Relaxed structures from a DFT study of these cases:
- an O vacancy with added F near the interface of amorphous SiO2 on amorphous InGaZnO4
- an O vacancy near the interface of amorphous SiO2 on amorphous InGaZnO4

They can include metastable forms and reference structures, such as a clean host or a free molecule. Learned potentials proposed many of the starting structures, and made any amorphous part.

A periodic cell (FGa20In20O149Si35Zn20, charge +1), relaxed in HSE06:
245
Lattice="11 0 0 0 11 0 0 0 26.3236" pbc="T T T"
O 4.746 10.316 0.038
Si 9.304 10.087 0.094
O 7.614 9.973 0.193
O 9.753 0.557 0.404
O 6.711 1.902 0.405
O 1.565 7.494 0.518
Zn 8.842 2.159 0.565
O 4.646 3.764 0.558
Zn 0.438 5.816 0.578
Ga 6.265 0.165 0.718
O 2.167 2.497 0.726
O 2.116 10.435 0.816
In 5.4 5.802 0.906
O 9.532 6.056 0.992
O 6.65 7.46 1.119
O 10.001 9.06 1.167
In 8.62 7.614 1.861
Ga 0.942 8.748 1.89
Zn 3.01 3.879 1.963
In 1.904 1.01 2.194
O 9.076 3.228 2.16
O 1.063 4.743 2.183
O 6.041 10.804 2.486
O 4.332 5.421 2.673
Zn 4.609 9.405 2.719
O 2.729 8.481 2.842
Ga 10.705 3.62 2.854
O 10.994 7.507 3.077
O 0.749 10.271 3.127
O 6.009 2.853 3.204
O 0.469 2.03 3.334
Zn 7.867 2.494 3.421
O 3.143 2.554 3.442
O 3.501 10.957 3.355
O 8.169 8.568 3.646
Zn 3.678 7.006 3.744
Ga 5.559 4.525 3.795
Zn 7.413 10.319 3.844
O 7.021 5.629 3.925
Zn 0.824 5.926 3.869
In 5.031 1.22 4.011
O 8.555 0.863 4.23
Ga 2.239 9.855 4.157
O 5.147 8.239 4.272
O 10.37 4.542 4.492
In 10.636 0.636 4.645
Zn 6.851 7.42 4.838
In 9.965 8.185 4.751
O 2.425 6.152 4.936
Ga 2.545 2.217 5.156
O 6.18 10.925 5.277
O 1.727 0.581 5.418
In 8.427 4.963 5.354
O 4.768 4.594 5.46
O 7.3 3.205 5.623
O 2.633 9.036 5.718
O 10.531 9.861 5.709
O 8.607 6.975 5.825
O 4.236 1.883 5.903
Zn 5.068 9.339 5.968
O 0.194 7.047 6.094
In 7.912 1.274 6.338
O 10.095 1.891 6.295
O 1.871 3.564 6.282
Zn 10.867 3.681 6.311
Ga 3.155 4.994 6.28
Ga 1.897 7.541 6.507
Ga 5.67 3.564 6.744
O 6.246 7.991 6.966
O 9.442 4.814 7.293
In 2.01 10.51 7.256
O 2.992 6.393 7.447
Ga 10.004 6.664 7.481
O 8.186 10.568 7.477
Ga 4.514 1.006 7.616
O 6.13 1.879 7.622
Zn 10.048 9.856 7.579
O 4.26 10.185 7.56
O 6.578 4.944 7.719
O 3.994 3.9 7.889
Ga 7.542 8.896 7.882
O 2.768 1.268 8.245
O 1.598 8.647 8.186
Zn 10.359 1.679 8.297
O 9.223 8.162 8.26
Ga 2.381 3.045 8.422
Zn 5.724 6.669 8.39
O 0.317 0.007 8.452
O 8.492 2.262 8.468
Ga 7.986 4.067 8.594
O 0.555 3.267 8.755
O 0.355 6.201 8.764
Ga 6.832 1.533 9.419
In 2.293 6.982 9.389
O 4.361 7.67 9.492
Ga 10.796 4.719 9.647
O 6.857 9.176 9.59
O 5.073 0.723 9.7
In 4.758 9.643 9.678
Zn 4.843 4.114 9.761
O 6.632 3.345 9.95
O 8.965 4.856 9.973
Zn 0.919 9.641 9.955
O 3.108 3.047 10.242
O 6.349 6.217 10.436
O 3.552 5.578 10.515
O 2.836 10.138 10.723
O 7.757 0.814 10.859
In 3.181 1.135 10.875
In 8.341 9.76 10.868
O 10.32 10.352 10.881
O 1.4 8.013 11.101
Ga 7.955 5.843 11.241
O 0.613 5.031 11.27
Ga 4.807 6.761 11.289
Zn 2.475 4.331 11.532
O 9.868 2.569 11.686
O 9.05 7.225 11.724
In 7.813 2.759 11.817
Ga 10.582 0.891 11.851
O 1.297 1.552 12.106
O 4.763 8.499 12.057
O 5.803 2.46 12.358
In 0.145 6.892 12.354
O 7.53 4.676 12.604
Zn 10.99 3.818 12.683
In 2.715 8.918 12.683
O 7.603 9.478 12.78
O 3.741 0.919 12.918
O 4.47 5.699 13.053
O 2.257 4.275 13.433
O 2.152 6.956 13.435
O 9.97 0.083 13.473
Si 5.172 1.483 13.498
Zn 8.528 7.902 13.523
Ga 5.766 9.195 13.523
O 6.005 0.109 13.742
Zn 7.954 0.191 13.72
O 10.334 5.393 13.68
O 10.447 8.409 13.721
O 1.389 10.196 13.843
In 5.836 4.217 13.851
Si 3.021 5.653 13.898
In 2.035 1.316 14.029
O 8.189 2.095 14.087
Si 10.826 9.886 14.21
F 10.772 2.603 14.39
O 6.653 7.773 14.389
O 4.072 9.245 14.494
O 4.955 2.507 14.697
Si 9.297 2.54 15.145
Si 9.781 5.453 15.194
O 8.656 6.633 15.323
O 6.36 5.279 15.46
O 3.385 5.644 15.475
O 9.092 4.047 15.616
Si 7.002 6.706 15.575
O 10.356 10.048 15.761
O 2 1.858 15.914
Si 4.059 9.64 16.081
O 0.018 5.713 16.17
O 9.635 1.537 16.335
O 5.358 10.561 16.313
O 2.736 10.45 16.516
O 7.869 10.724 16.53
Si 9.459 10.971 16.741
O 4.347 3.717 17.02
Si 3.57 5.113 16.999
O 6.674 7.343 17.019
O 4.235 8.381 17.049
Si 2.432 0.929 17.152
Si 6.476 0.172 17.275
O 6.268 1.774 17.366
O 2.08 4.964 17.634
Si 0.562 5.512 17.665
Si 4.919 2.522 17.913
Si 5.286 7.454 17.853
O 3.743 1.411 17.971
O 4.474 6.07 17.95
O 1.239 0.871 18.225
O 0.52 6.99 18.322
O 9.903 10.716 18.254
O 10.591 4.512 18.49
O 6.432 10.56 18.764
Si 10.911 0.676 19.098
O 10.081 2.045 19.302
O 5.753 8.072 19.281
O 5.304 3.083 19.383
O 2.568 8.085 19.615
Si 10.341 3.558 19.771
Si 1.122 7.37 19.756
Si 5.849 9.582 19.902
O 4.32 9.922 20.317
O 0.293 0.023 20.507
O 3.112 4.012 20.459
O 0.148 8.394 20.534
O 1.312 6.013 20.593
O 0.654 3.498 20.694
Si 4.694 3.832 20.662
O 9.107 4.093 20.689
O 5.275 5.333 20.86
Si 3.317 8.792 20.871
Si 1.761 4.564 21.115
O 6.701 9.743 21.252
Si 0.614 9.707 21.372
O 4.05 7.625 21.73
O 2.184 9.549 21.736
O 4.974 2.975 21.998
Si 5.014 6.375 22.067
Si 8.817 3.954 22.274
O 6.469 6.94 22.429
O 7.542 3.014 22.532
O 1.903 4.706 22.709
O 8.894 8.025 22.833
O 10.836 9.8 22.759
Si 6.753 10.348 22.771
O 6.077 0.813 22.868
Si 6.111 2.41 22.987
O 10.156 3.423 23.001
O 8.533 5.399 22.999
O 8.336 10.589 23.062
Si 7.851 6.866 23.212
O 4.362 5.536 23.317
Si 9.422 9.457 23.408
O 6.103 9.357 23.843
Si 2.916 5.049 23.9
O 5.772 2.873 24.507
Si 10.562 3.457 24.571
O 2.373 6.339 24.731
O 0.723 2.37 24.835
O 2.964 3.689 24.792
O 7.584 6.91 24.82
O 9.651 9.402 24.995
O 2.963 0.917 25.116
O 2.831 9.085 25.073
O 10.885 4.946 25.168
O 9.126 3.195 25.314
Si 2.235 2.365 25.429
In 8.699 5.275 25.642
In 6.195 8.447 25.627
Si 2.76 7.576 25.704
Si 3.148 10.476 25.887
Si 5.943 3.215 26.076
O 4.313 7.284 26.179
O 6.869 4.553 26.3
